Relaxed surfaces of CaNi2Ge2 (I4/mmm)

Miller indices refer to the conventional cell with roughly a = 4.0 Å, c = 9.7 Å. A slab's termination, or an adsorbate's site, needn't be the most stable one. Unless it was free, the lattice is the bulk crystal's, which may come from another functional.

A (001) slab with H added as an adsorbate (Ca4Ge8HNi8), relaxed in RPBE with the first 12 atoms held:
21
Lattice="4.146 4.146 0 -4.146 4.146 0 0 0 23.7914" pbc="T T F"
Ge 0 0 6.344
Ge 0 4.146 6.344
Ni 0 2.073 7.466
Ni -2.073 4.146 7.466
Ni 2.073 4.146 7.466
Ni 0 6.219 7.466
Ge -2.073 2.073 8.636
Ge 2.073 2.073 8.636
Ca 0 0 9.976
Ca 0 4.146 9.976
Ge -2.073 2.073 11.316
Ge 2.073 2.073 11.316
Ni 0 2.073 12.502
Ni -2.073 4.146 12.476
Ni 2.073 4.146 12.453
Ni 0 6.219 12.502
Ge 0.051 4.146 13.7
Ge 4.095 4.146 13.7
Ca -2.073 2.274 14.844
Ca -2.073 6.018 14.844
H -2.073 4.146 16.158

A (001) slab with H added as an adsorbate (Ca4Ge8HNi8), relaxed in RPBE with the first 12 atoms held:
21
Lattice="4.146 4.146 0 -4.146 4.146 0 0 0 23.7914" pbc="T T F"
Ge 0 0 6.344
Ge 0 4.146 6.344
Ni 0 2.073 7.466
Ni -2.073 4.146 7.466
Ni 2.073 4.146 7.466
Ni 0 6.219 7.466
Ge -2.073 2.073 8.636
Ge 2.073 2.073 8.636
Ca 0 0 9.976
Ca 0 4.146 9.976
Ge -2.073 2.073 11.316
Ge 2.073 2.073 11.316
Ni 0 2.156 12.534
Ni -1.974 4.146 12.489
Ni 0 6.134 12.535
Ni 1.99 4.146 12.558
Ge -4.132 4.145 13.578
Ge -0.008 4.145 13.976
Ca -2.129 2.154 14.781
Ca -2.128 6.141 14.782
H -3.66 4.138 15.434

A (001) slab with H added as an adsorbate (Ca4Ge8HNi8), relaxed in RPBE with the first 12 atoms held:
21
Lattice="4.146 4.146 0 -4.146 4.146 0 0 0 23.7914" pbc="T T F"
Ca -2.073 2.073 6.527
Ca 2.073 2.073 6.527
Ge 0 0 7.483
Ge 0 4.146 7.483
Ni 0 2.073 8.788
Ni -2.073 4.146 8.788
Ni 2.073 4.146 8.788
Ni 0 6.219 8.788
Ge -2.073 2.073 9.976
Ge 2.073 2.073 9.976
Ca 0 0 11.316
Ca 0 4.146 11.316
Ge -2.073 2.073 12.678
Ge 2.073 2.073 12.678
Ni 0 2.028 13.856
Ni -2.118 4.146 13.856
Ni 2.118 4.146 13.856
Ni 0 6.264 13.856
Ge 0 4.146 14.913
Ge 0 0 15.126
H 0 0 16.694

A (001) slab with N added as an adsorbate (Ca4Ge8NNi8), relaxed in RPBE with the first 12 atoms held:
21
Lattice="4.146 4.146 0 -4.146 4.146 0 0 0 23.7914" pbc="T T F"
Ge 0 0 6.344
Ge 0 4.146 6.344
Ni 0 2.073 7.466
Ni -2.073 4.146 7.466
Ni 2.073 4.146 7.466
Ni 0 6.219 7.466
Ge -2.073 2.073 8.636
Ge 2.073 2.073 8.636
Ca 0 0 9.976
Ca 0 4.146 9.976
Ge -2.073 2.073 11.316
Ge 2.073 2.073 11.316
Ni -1.932 4.146 12.438
Ni 0.001 2.14 12.503
Ni 2.095 4.146 12.533
Ni 0.001 6.152 12.503
Ge -4.139 4.146 13.68
Ge 0.096 4.146 13.857
Ca -2.13 2.256 14.942
Ca -2.13 6.036 14.942
N -3.413 4.146 15.384

A (001) slab with N added as an adsorbate (Ca4Ge8NNi8), relaxed in RPBE with the first 12 atoms held:
21
Lattice="4.146 4.146 0 -4.146 4.146 0 0 0 23.7914" pbc="T T F"
Ge 0 0 6.344
Ge 0 4.146 6.344
Ni 0 2.073 7.466
Ni -2.073 4.146 7.466
Ni 2.073 4.146 7.466
Ni 0 6.219 7.466
Ge -2.073 2.073 8.636
Ge 2.073 2.073 8.636
Ca 0 0 9.976
Ca 0 4.146 9.976
Ge -2.073 2.073 11.316
Ge 2.073 2.073 11.316
Ni 0 2.109 12.526
Ni -2.037 4.146 12.526
Ni 1.967 4.144 12.477
Ni -0.002 6.113 12.477
Ge 0.008 0.008 13.67
Ge -0.045 4.101 13.895
Ca 2.007 6.153 14.943
Ca 2.2 2.2 14.993
N 3.821 3.821 15.447

A (001) slab with N added as an adsorbate (Ca4Ge8NNi8), relaxed in RPBE with the first 12 atoms held:
21
Lattice="4.146 4.146 0 -4.146 4.146 0 0 0 23.7914" pbc="T T F"
Ge 0 0 6.344
Ge 0 4.146 6.344
Ni 0 2.073 7.466
Ni -2.073 4.146 7.466
Ni 2.073 4.146 7.466
Ni 0 6.219 7.466
Ge -2.073 2.073 8.636
Ge 2.073 2.073 8.636
Ca 0 0 9.976
Ca 0 4.146 9.976
Ge -2.073 2.073 11.316
Ge 2.073 2.073 11.316
Ni 0 2.151 12.512
Ni -1.995 4.146 12.512
Ni 1.995 4.146 12.512
Ni 0 6.141 12.512
Ge 0 0 13.662
Ge 0 4.146 13.925
Ca -2.073 2.073 14.99
Ca 2.073 2.073 14.99
N 0 0 15.495
